Relaxed structures from a DFT study of interstitial Ta in B4C (Cm)

They can include metastable forms and reference structures, such as a clean host or a free molecule. Learned potentials proposed many of the starting structures, and made any amorphous part.

A periodic cell (B252C63Ta, charge -1), relaxed in r2SCAN with forces of up to 0.15 eV/Å left:
316
Lattice="1.4589 0 13.2618 -10.6971 -8.391 -4.4211 10.6971 -8.391 4.4211" pbc="T T T"
B -8.327 -9.313 -3.058
B -8.322 -7.507 -3.065
B -5.374 -9.773 -2.156
B -5.381 -7.02 -2.14
B -4.499 -11.198 -1.639
B -8.885 -8.408 -1.62
B -4.499 -5.596 -1.627
B -6.298 -11.192 -1.524
B -6.302 -5.596 -1.51
C -5.247 -8.402 -1.326
B -6.587 -8.379 -0.851
B -2.201 -5.593 -0.863
B -2.21 -11.19 -0.848
C -3.552 -11.197 -0.35
C -7.922 -8.377 -0.337
C -3.537 -5.596 -0.344
C -2.632 -13.993 -0.029
B -4.376 -8.397 -0.007
C -2.651 -8.415 -0.042
C -2.651 -2.795 -0.029
B 0.001 -0.009 0.015
B 0.873 -15.356 0.534
B -3.49 -12.556 0.514
B 0.875 -12.629 0.529
B -3.506 -9.838 0.515
B 0.865 -9.759 0.523
B -7.848 -9.721 0.532
B -7.875 -7.02 0.529
B -3.491 -6.962 0.515
B -3.508 -4.233 0.521
B 0.881 -4.171 0.454
B 0.867 -1.45 0.542
B -0.538 -6.58 1.237
B 2.426 -6.526 1.23
B 2.4 -4.704 1.246
B -1.99 -14.895 1.341
B -1.985 -13.095 1.336
B -1.994 -9.315 1.333
B -1.978 -7.532 1.298
B -6.36 -6.487 1.342
B -0.58 -4.72 1.297
B -1.994 -3.702 1.326
B -1.998 -1.901 1.347
B -0.57 -15.883 1.44
B -0.569 -12.105 1.429
B 2.376 -12.077 1.353
B -6.345 -10.257 1.357
B -0.578 -10.292 1.427
B 2.36 -10.268 1.358
B -4.935 -9.292 1.428
B -4.934 -7.479 1.425
B -0.577 -0.919 1.446
B 1.029 -7.097 2.103
B 0.96 -4.176 2.161
B 0.943 -15.371 2.282
B -3.419 -12.57 2.261
B 0.942 -12.608 2.276
B 5.315 -12.567 2.277
B -3.425 -9.822 2.264
B 5.317 -9.816 2.264
B -7.769 -9.715 2.283
B 0.891 -9.733 2.302
B -7.794 -7 2.277
B -3.407 -6.975 2.263
B 5.334 -6.974 2.253
B -3.428 -4.222 2.269
B 5.324 -4.227 2.262
B 0.918 -1.458 2.307
B -0.103 -5.806 2.626
B 1.906 -5.672 2.629
B -2.549 -13.991 2.782
B 1.801 -11.17 2.792
B -2.546 -8.417 2.794
B 6.196 -8.395 2.781
B -2.573 -2.787 2.808
B 0.009 -11.184 2.904
B -4.343 -8.389 2.896
B 4.395 -8.387 2.883
C 1.079 -13.988 3.102
C -3.287 -11.203 3.085
C 5.438 -11.188 3.095
C -7.655 -8.361 3.114
C 0.945 -8.341 3.081
C -3.279 -5.601 3.092
C 5.482 -5.605 3.081
C 1.001 -2.838 3.12
B 4.143 -5.589 3.549
B -0.265 -13.985 3.571
B -4.616 -11.172 3.581
B 4.095 -11.181 3.574
B -9.008 -8.374 3.567
B 8.486 -8.397 3.581
B -4.609 -5.602 3.6
B -0.421 -7.891 3.656
B -0.385 -3.148 3.748
C 2.816 -5.613 4.049
C -1.604 -13.988 4.072
C -5.946 -11.169 4.101
C 2.757 -11.179 4.08
C -1.693 -8.521 4.128
C 7.142 -8.394 4.073
C -0.673 -6.322 4.054
C -5.964 -5.594 4.079
C -1.72 -2.694 4.131
B 1.947 -13.981 4.424
C 3.679 -13.98 4.399
B -2.44 -11.228 4.425
C -0.702 -11.209 4.399
B 6.311 -11.188 4.414
B -6.793 -8.377 4.433
C -5.062 -8.385 4.403
B 1.867 -8.367 4.381
C 3.651 -8.384 4.369
B -2.311 -5.62 4.37
B 6.335 -5.599 4.411
Ta 0.785 -4.807 4.355
C 3.689 -2.774 4.4
B 1.937 -2.736 4.439
B -1.557 -12.641 4.944
B 2.815 -12.54 4.945
B -1.572 -9.821 4.929
B 2.789 -9.804 4.921
B 7.19 -9.755 4.939
B 2.824 -6.978 4.929
B 7.197 -7.037 4.939
B -5.922 -9.813 4.956
B -1.713 -7.195 4.975
B -5.927 -6.948 4.954
B 2.905 -4.207 4.987
B -1.529 -4.038 4.996
B 4.313 -9.287 5.744
B -0.048 -15.861 5.769
B 4.329 -13.078 5.76
B -0.049 -12.099 5.763
B 5.747 -12.097 5.845
B -0.059 -10.3 5.759
B 5.738 -10.277 5.839
B -4.415 -9.292 5.774
B 1.35 -9.29 5.836
B -4.426 -7.483 5.78
B 4.327 -7.49 5.753
B 5.753 -6.503 5.842
B -0.071 -6.445 5.795
B -2.98 -4.69 5.813
B 5.769 -4.687 5.846
B 4.373 -3.673 5.786
B -0.048 -0.871 5.772
B 1.381 -14.886 5.86
B 1.377 -13.075 5.857
B -3.002 -12.124 5.856
B -3.007 -10.314 5.859
B -7.373 -9.293 5.858
B -7.372 -7.48 5.862
B 1.362 -7.461 5.872
B -3.035 -6.474 5.87
B 1.412 -1.801 5.893
B 1.419 -3.573 6.035
B -0.135 -4.563 6.136
B -1.484 -12.624 6.693
B 2.895 -12.555 6.691
B -5.858 -9.811 6.698
B -1.493 -9.789 6.686
B 2.88 -9.803 6.673
B 7.257 -9.765 6.686
B -5.862 -6.969 6.704
B -1.491 -7.027 6.692
B 2.893 -6.957 6.683
B 7.267 -7.019 6.687
B 2.961 -4.174 6.748
B -1.605 -4.127 6.795
B 3.782 -13.975 7.211
B -0.614 -11.202 7.205
B -4.986 -8.391 7.219
B 3.762 -8.387 7.196
B 3.83 -2.765 7.227
B 1.981 -13.977 7.328
B -2.408 -11.204 7.322
B 6.334 -11.191 7.307
B -6.782 -8.394 7.335
B 1.963 -8.387 7.311
B 10.713 -8.404 7.337
B -0.714 -5.574 7.335
B 6.352 -5.595 7.312
B -2.451 -5.606 7.367
B 2.025 -2.742 7.379
C -1.341 -13.983 7.53
C -5.727 -11.195 7.511
C 3.017 -11.175 7.508
C -1.369 -8.411 7.515
C 7.398 -8.387 7.518
C -5.739 -5.591 7.522
C 3.006 -5.577 7.518
C -1.378 -2.718 7.572
B 1.674 -11.19 7.981
B -2.71 -8.386 7.986
B 6.055 -8.4 7.984
B 1.656 -5.598 7.996
C 0.338 -11.202 8.493
C -4.043 -8.391 8.511
C 4.713 -8.396 8.483
C 0.326 -5.609 8.54
B -0.475 -13.989 8.845
C 1.257 -13.985 8.821
B -4.855 -11.193 8.831
C -3.126 -11.197 8.81
B 3.889 -11.188 8.831
C 5.622 -11.189 8.803
C -7.506 -8.401 8.83
B -0.498 -8.41 8.828
C 1.239 -8.402 8.799
B 8.263 -8.363 8.848
C 10.002 -8.375 8.827
C -3.168 -5.61 8.832
B 3.89 -5.592 8.83
C 5.625 -5.591 8.798
C 1.264 -2.776 8.834
B -4.887 -5.6 8.857
B -0.482 -2.774 8.852
B 0.382 -9.841 9.349
B 4.769 -7.033 9.342
B 0.401 -15.421 9.367
B -3.983 -12.633 9.352
B 0.393 -12.554 9.366
B 4.764 -12.625 9.357
B -3.99 -9.757 9.36
B 4.767 -9.756 9.353
B 9.13 -9.777 9.363
B -4.009 -7.035 9.378
B 0.38 -6.98 9.364
B 9.143 -6.942 9.365
B -4.01 -4.167 9.374
B 0.391 -4.221 9.366
B 4.774 -4.154 9.355
B 0.393 -1.347 9.374
B 1.905 -14.886 10.19
B 1.902 -13.086 10.188
B -2.477 -12.097 10.177
B 6.283 -12.091 10.154
B -2.481 -10.299 10.175
B 6.282 -10.283 10.177
B 1.892 -9.304 10.159
B 1.893 -7.508 10.164
B -2.49 -6.5 10.187
B 3.323 -6.512 10.249
B 6.275 -6.492 10.166
B -2.49 -4.696 10.186
B 6.276 -4.703 10.174
B 1.901 -3.688 10.185
B 1.899 -1.885 10.195
B -1.046 -14.902 10.273
B -1.051 -13.084 10.274
B 3.322 -12.097 10.268
B -5.434 -10.29 10.269
B 3.32 -10.282 10.261
B -1.059 -9.318 10.263
B 7.696 -9.268 10.283
B -1.067 -7.503 10.263
B 7.698 -7.459 10.274
B -5.448 -6.511 10.289
B 3.327 -4.682 10.255
B -1.06 -3.696 10.268
B -1.051 -1.881 10.283
B 0.469 -15.412 11.118
B 0.464 -12.568 11.114
B 4.843 -12.613 11.104
B 0.459 -9.83 11.097
B 4.843 -9.77 11.099
B 9.211 -9.779 11.117
B 0.452 -6.992 11.089
B 4.847 -7.023 11.086
B 9.212 -6.951 11.116
B 0.456 -4.213 11.095
B 4.846 -4.174 11.097
B 0.461 -1.369 11.123
B 1.341 -13.989 11.635
B 5.715 -11.195 11.619
B 1.333 -8.415 11.6
B 10.086 -8.369 11.636
B 5.716 -5.601 11.61
B 1.334 -2.792 11.629
B -0.454 -13.992 11.743
B 3.917 -11.191 11.74
B -0.465 -8.409 11.731
B 8.293 -8.373 11.743
B 3.931 -5.598 11.694
B -0.462 -2.795 11.747
C 0.591 -11.195 11.936
C 4.994 -8.391 11.918
C 0.583 -5.605 11.867
B 3.617 -13.988 12.422
B 7.981 -11.199 12.432
B 3.644 -8.437 12.361
B 8.006 -5.594 12.399
B 3.628 -2.79 12.408
C 2.283 -13.994 12.932
C 6.638 -11.205 12.925
C 2.305 -8.447 12.851
C 11.047 -8.385 12.92
C 6.665 -5.6 12.901
C 2.286 -2.789 12.906
B 1.485 -5.608 13.147
C 3.215 -5.614 13.138
C 3.193 -11.194 13.241
B 5.856 -8.399 13.242
C 7.582 -8.398 13.23
B 1.461 -11.198 13.261
B 2.397 -7.062 13.648
B 6.706 -9.84 13.778
B 6.73 -6.963 13.766
B 8.219 -9.297 14.6
B 8.229 -7.499 14.597
B 5.25 -13.079 14.709
B 5.263 -9.298 14.68
B 5.293 -7.489 14.653
B 5.268 -3.715 14.669
C 11.29 -8.39 16.373

A periodic cell (B252C63Ta, net moment 1 μB), relaxed in r2SCAN with forces of up to 0.26 eV/Å left:
316
Lattice="1.4589 0 13.2618 -10.6971 -8.391 -4.4211 10.6971 -8.391 4.4211" pbc="T T T"
B -8.316 -9.296 -3.077
B -8.319 -7.494 -3.078
B -5.368 -9.768 -2.161
B -5.378 -7.02 -2.157
B -4.497 -11.188 -1.636
B -8.88 -8.393 -1.632
B -4.506 -5.593 -1.639
B -6.291 -11.188 -1.527
B -6.3 -5.593 -1.53
C -5.245 -8.395 -1.326
B -2.216 -11.189 -0.857
B -6.591 -8.399 -0.868
B -2.212 -5.595 -0.869
C -3.551 -11.188 -0.339
C -7.926 -8.39 -0.345
C -3.55 -5.594 -0.345
C -2.638 -13.985 -0.022
B -0.012 -11.189 0.011
B -4.378 -8.396 -0.013
C -2.641 -8.395 -0.026
C -2.642 -2.792 -0.027
B 0.871 -15.346 0.528
B 0.871 -12.622 0.528
B -3.502 -12.549 0.524
B -7.879 -9.753 0.515
B -3.508 -9.831 0.519
B 0.863 -9.748 0.533
B -7.883 -7.034 0.517
B -3.493 -6.968 0.498
B 0.885 -7.029 0.513
B -3.491 -4.221 0.498
B 0.891 -4.154 0.506
B 0.863 -1.437 0.533
B -1.997 -14.885 1.348
B -1.996 -13.085 1.348
B 2.378 -12.083 1.343
B -6.374 -10.291 1.337
B 2.38 -10.28 1.346
B -1.995 -9.296 1.347
B -1.98 -7.495 1.338
B -6.381 -6.493 1.325
B 2.411 -6.498 1.313
B 2.416 -4.689 1.307
B -1.978 -3.689 1.335
B -1.996 -1.89 1.348
B -0.575 -15.868 1.44
B -0.575 -12.1 1.439
B -0.576 -10.282 1.441
B -4.953 -9.305 1.432
B -4.953 -7.478 1.427
B -0.544 -6.495 1.423
B -0.54 -4.682 1.418
B -0.575 -0.905 1.442
B -3.444 -6.997 2.241
B -3.438 -4.192 2.243
B 0.993 -4.16 2.24
B 0.945 -15.359 2.276
B -3.436 -12.565 2.273
B 0.945 -12.608 2.276
B 5.319 -12.557 2.263
B -7.809 -9.77 2.263
B -3.432 -9.83 2.266
B 0.936 -9.758 2.281
B 5.329 -9.812 2.26
B -7.798 -7.019 2.274
B 0.981 -7.015 2.251
B 5.33 -6.969 2.268
B 5.331 -4.22 2.269
B 0.938 -1.425 2.281
B 1.885 -5.589 2.742
B -2.561 -13.985 2.793
B 1.816 -11.183 2.79
B -2.561 -8.414 2.793
B 6.199 -8.392 2.785
B -2.558 -2.776 2.795
B 0.019 -11.187 2.908
B -4.353 -8.429 2.908
B 4.405 -8.392 2.893
B 0.138 -5.574 2.862
C -3.163 -5.595 3.023
C 1.075 -13.984 3.102
C -3.309 -11.193 3.106
C 5.452 -11.185 3.096
C -7.678 -8.395 3.091
C 1.047 -8.38 3.102
B -4.61 -5.587 3.051
C 5.464 -5.595 3.093
C 1.058 -2.803 3.098
B -0.271 -13.984 3.571
B -4.655 -11.213 3.576
B 4.105 -11.178 3.553
B -9.023 -8.401 3.574
B 8.48 -8.389 3.564
B -0.286 -8.333 3.635
B 4.125 -5.593 3.57
B -0.278 -2.85 3.621
C -5.827 -5.593 4.01
C -1.608 -13.985 4.078
C -5.999 -11.21 4.071
C 2.771 -11.187 4.076
C -1.647 -8.408 4.096
C 7.145 -8.392 4.082
B -2.012 -5.616 4.11
C 2.784 -5.591 4.068
C -1.636 -2.785 4.093
C -0.474 -5.543 4.318
B 1.945 -13.984 4.419
C 3.674 -13.984 4.384
B -2.434 -11.199 4.43
C -0.701 -11.197 4.398
B 6.32 -11.184 4.409
C -5.094 -8.473 4.397
B -6.818 -8.419 4.411
B 1.941 -8.389 4.41
C 3.676 -8.392 4.384
B 10.684 -8.388 4.433
B 6.325 -5.594 4.416
B 1.945 -2.796 4.412
C 3.679 -2.796 4.386
B -1.554 -12.632 4.948
B 2.815 -12.544 4.937
B -5.972 -9.873 4.945
B 2.815 -9.824 4.936
B 7.188 -9.748 4.941
B -5.901 -6.99 4.912
B 2.813 -6.953 4.931
B 7.194 -7.031 4.945
B 2.818 -4.231 4.933
B -1.564 -9.77 4.955
B -1.781 -7.104 5.032
B -1.724 -4.111 5.009
Ta -3.769 -5.601 5.188
B 4.316 -13.086 5.746
B -0.051 -6.494 5.674
B -0.031 -4.683 5.687
B -0.046 -15.876 5.766
B -0.046 -12.094 5.766
B -0.052 -10.293 5.76
B -4.477 -9.404 5.79
B 1.369 -9.301 5.845
B 4.32 -9.286 5.758
B -4.491 -7.685 5.83
B -7.378 -7.478 5.838
B 1.366 -7.482 5.838
B 4.32 -7.487 5.755
B 5.746 -6.502 5.848
B 5.748 -4.686 5.848
B 1.378 -3.7 5.846
B 4.324 -3.699 5.756
B 1.373 -1.885 5.846
B -0.05 -0.894 5.76
B 1.381 -14.893 5.856
B 1.38 -13.075 5.856
B -2.994 -12.114 5.862
B 5.747 -12.104 5.851
B -3.004 -10.308 5.879
B 5.743 -10.274 5.855
B -7.403 -9.31 5.851
B -2.981 -7.086 6.338
B -2.967 -4.111 6.323
B -1.478 -12.618 6.698
B 2.899 -12.558 6.694
B -5.916 -9.854 6.708
B -1.474 -9.77 6.718
B 2.885 -9.806 6.684
B 7.265 -9.749 6.688
B -1.303 -7.141 6.707
B -5.889 -7.008 6.71
B 2.878 -6.963 6.683
B 7.261 -7.014 6.695
B 2.884 -4.221 6.685
B -1.298 -4.042 6.71
B 3.774 -13.985 7.206
B -0.606 -11.195 7.213
B 3.753 -8.38 7.2
B -0.639 -5.594 7.189
B 3.757 -2.805 7.201
B 1.976 -13.984 7.331
B -2.396 -11.197 7.334
B 6.346 -11.149 7.331
B -5.066 -8.455 7.289
B -6.833 -8.416 7.33
B 1.958 -8.39 7.322
B 10.717 -8.39 7.329
B -2.505 -5.598 7.325
B 6.339 -5.594 7.321
B 1.963 -2.794 7.324
C -1.345 -13.985 7.527
C -5.74 -11.216 7.533
C 3.018 -11.182 7.512
C 7.387 -8.386 7.529
C -5.707 -5.594 7.496
C 3.002 -5.592 7.515
C -1.269 -8.441 7.571
B -2.729 -3.034 7.648
C -1.262 -2.743 7.571
B -2.74 -8.151 7.659
B 1.674 -11.176 7.995
B 6.041 -8.364 7.996
B 1.649 -5.594 7.977
C 0.342 -11.191 8.507
C -4.006 -8.411 8.475
C 4.696 -8.368 8.49
C 0.315 -5.593 8.494
B -0.48 -13.984 8.846
C 1.252 -13.985 8.818
B -4.841 -11.185 8.838
C -3.113 -11.186 8.817
B 3.88 -11.159 8.831
C 5.605 -11.105 8.816
C -7.531 -8.396 8.821
C 1.249 -8.395 8.829
C 9.997 -8.383 8.819
B -4.852 -5.594 8.848
C -3.126 -5.594 8.839
B 3.874 -5.593 8.836
C 5.616 -5.594 8.812
C 1.251 -2.791 8.83
B -0.478 -8.425 8.874
B 8.264 -8.382 8.851
B -0.475 -2.76 8.875
B 4.797 -12.59 9.333
B -3.955 -9.734 9.344
B -3.989 -4.132 9.348
B 0.393 -15.42 9.367
B -3.973 -12.623 9.36
B 0.394 -12.549 9.367
B 0.395 -9.837 9.386
B 9.135 -9.814 9.375
B 4.726 -9.705 9.364
B -3.992 -7.057 9.351
B 0.382 -6.96 9.367
B 4.757 -7.018 9.361
B 9.144 -6.947 9.368
B 0.383 -4.228 9.367
B 4.758 -4.17 9.361
B 0.396 -1.349 9.386
B 1.901 -14.882 10.179
B 1.903 -13.087 10.179
B -2.47 -12.088 10.186
B 6.217 -11.893 10.243
B -2.469 -10.287 10.181
B 6.222 -10.174 10.209
B 1.888 -9.292 10.19
B 1.896 -7.491 10.188
B -2.482 -6.501 10.184
B 6.272 -6.492 10.182
B -2.482 -4.687 10.183
B 6.272 -4.697 10.183
B 1.897 -3.696 10.188
B 1.888 -1.895 10.189
B -1.048 -14.893 10.278
B -1.048 -13.076 10.278
B 3.323 -12.102 10.259
B -5.418 -10.276 10.259
B 3.296 -10.269 10.272
B -1.052 -9.309 10.291
B 7.695 -9.273 10.298
B -1.059 -7.49 10.28
B 7.703 -7.466 10.282
B -5.435 -6.506 10.264
B 3.316 -6.502 10.271
B 3.316 -4.685 10.272
B -1.058 -3.697 10.279
B -1.051 -1.877 10.291
B 0.471 -15.406 11.117
B 0.471 -12.562 11.117
B 4.816 -12.573 11.128
B 0.464 -9.817 11.127
B 9.225 -9.808 11.138
B 4.784 -9.726 11.128
B 0.46 -6.971 11.114
B 4.834 -7.009 11.11
B 9.219 -6.96 11.119
B 0.46 -4.215 11.115
B 4.835 -4.179 11.109
B 0.464 -1.369 11.127
B 1.351 -13.984 11.631
B 1.337 -8.392 11.635
B 10.092 -8.383 11.634
B 5.713 -5.594 11.628
B 1.337 -2.794 11.635
B -0.45 -13.985 11.748
B 5.637 -11.126 11.706
B -0.458 -8.395 11.747
B 3.916 -5.595 11.731
B -0.458 -2.792 11.747
B 3.869 -11.164 11.75
B 8.301 -8.382 11.754
C 0.591 -11.193 11.947
C 0.594 -5.593 11.938
C 4.955 -8.364 11.954
B 3.645 -13.984 12.416
B 3.617 -8.372 12.437
B 8.005 -5.594 12.414
B 3.619 -2.811 12.433
C 2.304 -13.984 12.921
C 6.7 -11.172 12.888
C 2.276 -8.396 12.927
C 11.039 -8.387 12.928
C 6.665 -5.594 12.915
C 2.278 -2.787 12.923
C 3.169 -11.181 13.242
C 7.584 -8.394 13.237
B 1.471 -5.592 13.25
C 3.208 -5.593 13.215
B 5.856 -8.395 13.258
B 6.745 -9.848 13.762
B 6.722 -6.956 13.781
B 8.229 -9.292 14.602
B 8.226 -7.491 14.607
B 5.262 -13.07 14.684
B 5.28 -9.305 14.679
B 5.282 -7.487 14.682
B 5.285 -3.703 14.681
C 11.287 -8.384 16.369

A periodic cell (B96C24Ta, charge +4, net moment 1 μB), relaxed in HSE06:
121
Lattice="-4.8622 0 8.8409 -8.7521 -5.594 -0.0004 8.7521 -5.594 0.0004" pbc="T T T"
B -0.001 -5.601 0.004
B 0.933 -9.757 0.49
B -3.471 -6.992 0.549
B 0.879 -7.024 0.508
B 5.281 -6.921 0.529
B 0.871 -4.17 0.534
B 5.254 -4.244 0.527
B 0.956 -1.451 0.514
Ta -5.585 -5.434 0.614
B -3.452 -4.176 0.553
B -2.002 -9.295 1.321
B -1.97 -7.499 1.344
B 2.399 -6.471 1.332
B 2.385 -4.7 1.35
B -1.985 -1.906 1.331
B -0.633 -10.329 1.408
B 3.855 -7.39 1.44
B -0.557 -6.52 1.435
B -1.969 -3.706 1.376
B 3.828 -3.738 1.45
B -0.595 -0.922 1.42
B -4.857 -7.573 1.515
B -0.559 -4.712 1.453
B -4.862 -3.517 1.566
B -6.426 -6.956 1.744
B -6.505 -3.855 1.932
B 0.754 -9.878 2.295
B -3.397 -9.813 2.285
B -3.367 -6.977 2.321
B 0.969 -7.015 2.252
B 5.371 -6.935 2.285
B -3.385 -4.195 2.334
B 0.955 -4.203 2.283
B 0.827 -1.488 2.324
B -2.466 -8.401 2.798
B -6.882 -5.624 2.812
B 1.842 -5.605 2.804
B -2.497 -2.771 2.81
C 1.342 -8.474 2.949
B -8.796 -5.659 2.92
B 0.042 -5.617 2.938
B -4.274 -8.411 2.975
B -4.262 -2.74 2.989
C -3.302 -5.588 3.114
C 5.485 -5.579 3.092
C 1.097 -2.861 3.123
B -0.084 -8.404 3.364
B 4.138 -5.588 3.586
B -0.237 -2.844 3.62
B -4.609 -5.613 3.715
C -1.41 -8.388 4.015
C -5.986 -5.605 4.123
C 2.792 -5.604 4.081
C -1.581 -2.802 4.095
C -5.062 -8.4 4.419
B -11.156 -5.586 4.395
C -9.448 -5.616 4.407
B -2.407 -5.606 4.429
C -0.686 -5.601 4.412
B -6.764 -2.825 4.431
C -5.04 -2.793 4.431
B 1.964 -2.813 4.436
B -1.492 -9.737 4.891
B -1.51 -7.045 4.921
B 2.825 -6.958 4.941
B 2.827 -4.247 4.946
B -1.548 -1.447 4.932
B -5.938 -6.969 4.971
B -5.917 -4.248 4.976
B -1.552 -4.166 4.955
B -2.978 -10.23 5.769
B -4.426 -9.291 5.761
B -4.426 -7.498 5.775
B 1.367 -7.495 5.825
B -8.804 -6.525 5.771
B -2.988 -6.525 5.842
B -0.041 -6.496 5.77
B -8.788 -4.702 5.755
B -0.043 -4.7 5.774
B -7.374 -3.717 5.849
B -4.416 -3.711 5.788
B -4.427 -1.904 5.769
B -3 -0.921 5.79
B -7.377 -7.499 5.862
B -2.993 -4.699 5.858
B 1.378 -3.712 5.855
B -1.474 -9.733 6.648
B -5.872 -6.979 6.711
B -1.478 -7.023 6.685
B 2.876 -6.984 6.677
B -5.866 -4.225 6.711
B -1.483 -4.178 6.698
B 2.888 -4.227 6.684
B -1.5 -1.448 6.671
B -4.994 -8.4 7.218
B -11.256 -5.578 7.175
B -9.379 -5.596 7.176
B -0.624 -5.598 7.216
B -4.993 -2.799 7.224
B -6.785 -8.405 7.321
B -2.408 -5.604 7.323
B -6.791 -2.802 7.311
C -1.353 -8.399 7.531
C -5.76 -5.601 7.541
C 2.921 -5.609 7.473
C -1.367 -2.794 7.532
B -2.724 -8.322 7.936
B 1.58 -5.582 7.926
B -7.107 -5.598 8.002
B -2.725 -2.867 7.966
C -4.044 -8.387 8.505
C -12.184 -5.567 8.501
C -8.456 -5.581 8.539
C 0.294 -5.585 8.521
C -4.048 -2.811 8.515
B 3.799 -5.629 8.744
C -7.515 -8.407 8.806
B -0.474 -8.328 8.839
C -3.132 -5.597 8.814
C -7.514 -2.78 8.81
B -0.481 -2.832 8.838

A periodic cell (B96C24Ta, charge +3), relaxed in HSE06:
121
Lattice="-4.8622 0 8.8409 -8.7521 -5.594 -0.0004 8.7521 -5.594 0.0004" pbc="T T T"
B -0.004 -5.594 0.006
B 4.38 -2.829 0.013
B 0.938 -9.743 0.477
B 0.878 -7.017 0.504
B 5.292 -6.921 0.527
B 0.871 -4.16 0.54
B 5.256 -4.244 0.533
B 0.998 -1.422 0.514
B -3.481 -6.993 0.559
Ta -5.648 -5.438 0.602
B -3.467 -4.177 0.556
B -1.992 -9.304 1.323
B -1.969 -7.505 1.341
B 2.4 -6.469 1.33
B -1.97 -1.903 1.333
B -0.617 -10.334 1.406
B 3.861 -7.389 1.431
B -0.558 -6.521 1.434
B 2.385 -4.694 1.358
B -1.972 -3.706 1.376
B -0.562 -0.929 1.423
B -4.863 -7.584 1.545
B -0.56 -4.711 1.455
B 3.838 -3.743 1.46
B -4.859 -3.515 1.554
B -6.401 -6.909 1.709
B -6.498 -3.844 1.916
B 0.967 -7.017 2.249
B -3.386 -9.821 2.285
B -3.364 -6.989 2.321
B 5.374 -6.938 2.28
B -7.978 -4.299 2.292
B -3.388 -4.193 2.33
B 0.948 -4.207 2.291
B 0.881 -1.529 2.348
B -2.459 -8.407 2.796
B -6.871 -5.632 2.814
B 1.839 -5.607 2.804
B -2.503 -2.772 2.807
C 1.346 -8.477 2.944
B -8.771 -5.681 2.918
B 0.039 -5.622 2.934
B -4.265 -8.42 2.973
B -4.265 -2.743 2.979
C -3.304 -5.592 3.111
C 5.49 -5.586 3.09
C 1.045 -2.888 3.165
B -0.083 -8.42 3.346
B 4.141 -5.588 3.579
B -4.62 -5.619 3.685
B -0.275 -2.868 3.664
C -1.401 -8.388 4.01
C -5.984 -5.604 4.13
C 2.795 -5.604 4.078
C -1.62 -2.802 4.112
C -5.066 -8.4 4.416
B -11.148 -5.587 4.388
C -9.442 -5.623 4.4
B -2.416 -5.608 4.43
C -0.691 -5.603 4.411
B -6.761 -2.826 4.427
C -5.038 -2.793 4.428
B 1.957 -2.819 4.439
B -1.481 -9.739 4.881
B -1.51 -7.047 4.92
B 2.827 -6.959 4.938
B 2.827 -4.246 4.948
B -1.553 -1.444 4.937
B -5.94 -6.971 4.97
B -5.914 -4.249 4.977
B -1.565 -4.168 4.962
B -2.971 -10.22 5.751
B -4.427 -9.289 5.758
B -4.431 -7.499 5.775
B 1.368 -7.495 5.822
B -8.807 -6.526 5.776
B -2.991 -6.528 5.843
B -0.043 -6.496 5.771
B -8.784 -4.705 5.753
B -0.047 -4.7 5.775
B -7.371 -3.715 5.847
B -4.415 -3.708 5.791
B -4.426 -1.9 5.767
B -3.002 -0.912 5.784
B -7.379 -7.502 5.865
B -2.998 -4.702 5.863
B 1.379 -3.714 5.862
B -1.471 -9.73 6.637
B -5.876 -6.978 6.711
B -1.481 -7.024 6.687
B 2.875 -6.983 6.675
B -5.865 -4.223 6.713
B -1.486 -4.176 6.703
B 2.891 -4.227 6.687
B -1.506 -1.439 6.675
B -4.997 -8.397 7.215
B -11.266 -5.552 7.151
B -9.383 -5.59 7.177
B -0.627 -5.598 7.218
B -4.988 -2.794 7.225
B -6.785 -8.405 7.325
B -2.41 -5.604 7.324
B -6.788 -2.8 7.31
C -1.351 -8.398 7.531
C -5.773 -5.599 7.546
C 2.914 -5.612 7.471
C -1.366 -2.791 7.538
B 1.578 -5.579 7.93
B -2.721 -8.339 7.954
B -7.121 -5.601 8.02
B -2.72 -2.851 7.983
C -4.053 -8.372 8.498
C -8.471 -5.58 8.546
C 0.293 -5.582 8.52
C -12.199 -5.529 8.452
C -4.045 -2.8 8.517
B 3.796 -5.633 8.744
C -7.513 -8.407 8.812
B -0.465 -8.325 8.839
C -3.134 -5.591 8.816
C -7.508 -2.778 8.811
